Relaxed crystal structures

In2BiSb (P2/m), relaxed in r2SCAN+rVV10:
{"group": "P2/m", "cell": {"a": 7.416, "b": 4.692, "c": 7.98, "beta": 89.19}, "sites": [["In", "2m", 0.103, 0, 0.2253], ["Sb", "2m", 0.741, 0, 0.1095], ["Bi", "2n", 0.2304, 0.5, 0.4019], ["In", "2n", 0.4064, 0.5, 0.7418]]}

CaIn2Sb2 (R-3m), relaxed in r2SCAN+rVV10:
{"group": "R-3m", "cell": {"a": 4.474, "c": 27.513}, "sites": [["Ca", "3a", 0, 0, 0], ["In", "6c", 0, 0, 0.4495], ["Sb", "6c", 0, 0, 0.2631]]}

CaTlInSb2 (R-3m), relaxed in r2SCAN+rVV10:
{"group": "R-3m", "cell": {"a": 4.518, "c": 55.264}, "sites": [["Ca", "6c", 0, 0, 0.2509], ["In", "6c", 0, 0, 0.0252], ["Tl", "6c", 0, 0, 0.4741], ["Sb", "6c", 0, 0, 0.381], ["Sb", "6c", 0, 0, 0.1166]]}

NaInSb (P-3m1), relaxed in r2SCAN+rVV10:
{"group": "P-3m1", "cell": {"a": 4.66, "c": 9.876}, "sites": [["In", "2c", 0, 0, 0.1409], ["Sb", "2d", "1/3", "2/3", 0.2591], ["Na", "2d", "1/3", "2/3", 0.5958]]}

In2BiSb (P2/m), relaxed in r2SCAN+rVV10:
{"group": "P2/m", "cell": {"a": 9.375, "b": 4.664, "c": 6.706, "beta": 89.54}, "sites": [["Bi", "2m", 0.1399, 0, 0.8903], ["In", "2n", 0.1152, 0.5, 0.6324], ["In", "2m", 0.393, 0, 0.1462], ["Sb", "2n", 0.3714, 0.5, 0.3902]]}

NaInSnSb (R-3m), relaxed in r2SCAN+rVV10:
{"group": "R-3m", "cell": {"a": 4.65, "c": 40.864}, "sites": [["Na", "6c", 0, 0, 0.1899], ["In", "6c", 0, 0, 0.4131], ["Sn", "6c", 0, 0, 0.3446], ["Sb", "6c", 0, 0, 0.1083]]}

MgIn2Sn2Sb2 (R-3m), relaxed in r2SCAN:
{"group": "R-3m", "cell": {"a": 4.482, "c": 38.252}, "sites": [["Mg", "3b", 0, 0, 0.5], ["In", "6c", 0, 0, 0.246], ["Sn", "6c", 0, 0, 0.3199], ["Sb", "6c", 0, 0, 0.1221]]}

BaIn2Sn2Sb2 (R-3m), relaxed in r2SCAN:
{"group": "R-3m", "cell": {"a": 4.644, "c": 40.264}, "sites": [["Ba", "3b", 0, 0, 0.5], ["In", "6c", 0, 0, 0.2517], ["Sn", "6c", 0, 0, 0.3217], ["Sb", "6c", 0, 0, 0.1103]]}

BaIn2Pb2Sb2 (R-3m), relaxed in r2SCAN:
{"group": "R-3m", "cell": {"a": 4.733, "c": 40.697}, "sites": [["Ba", "3b", 0, 0, 0.5], ["In", "6c", 0, 0, 0.2493], ["Pb", "6c", 0, 0, 0.3203], ["Sb", "6c", 0, 0, 0.1116]]}

BaIn2Sn2Sb2 (R-3m), relaxed in r2SCAN+rVV10:
{"group": "R-3m", "cell": {"a": 4.621, "c": 40.025}, "sites": [["Ba", "3b", 0, 0, 0.5], ["In", "6c", 0, 0, 0.2516], ["Sn", "6c", 0, 0, 0.3217], ["Sb", "6c", 0, 0, 0.1104]]}
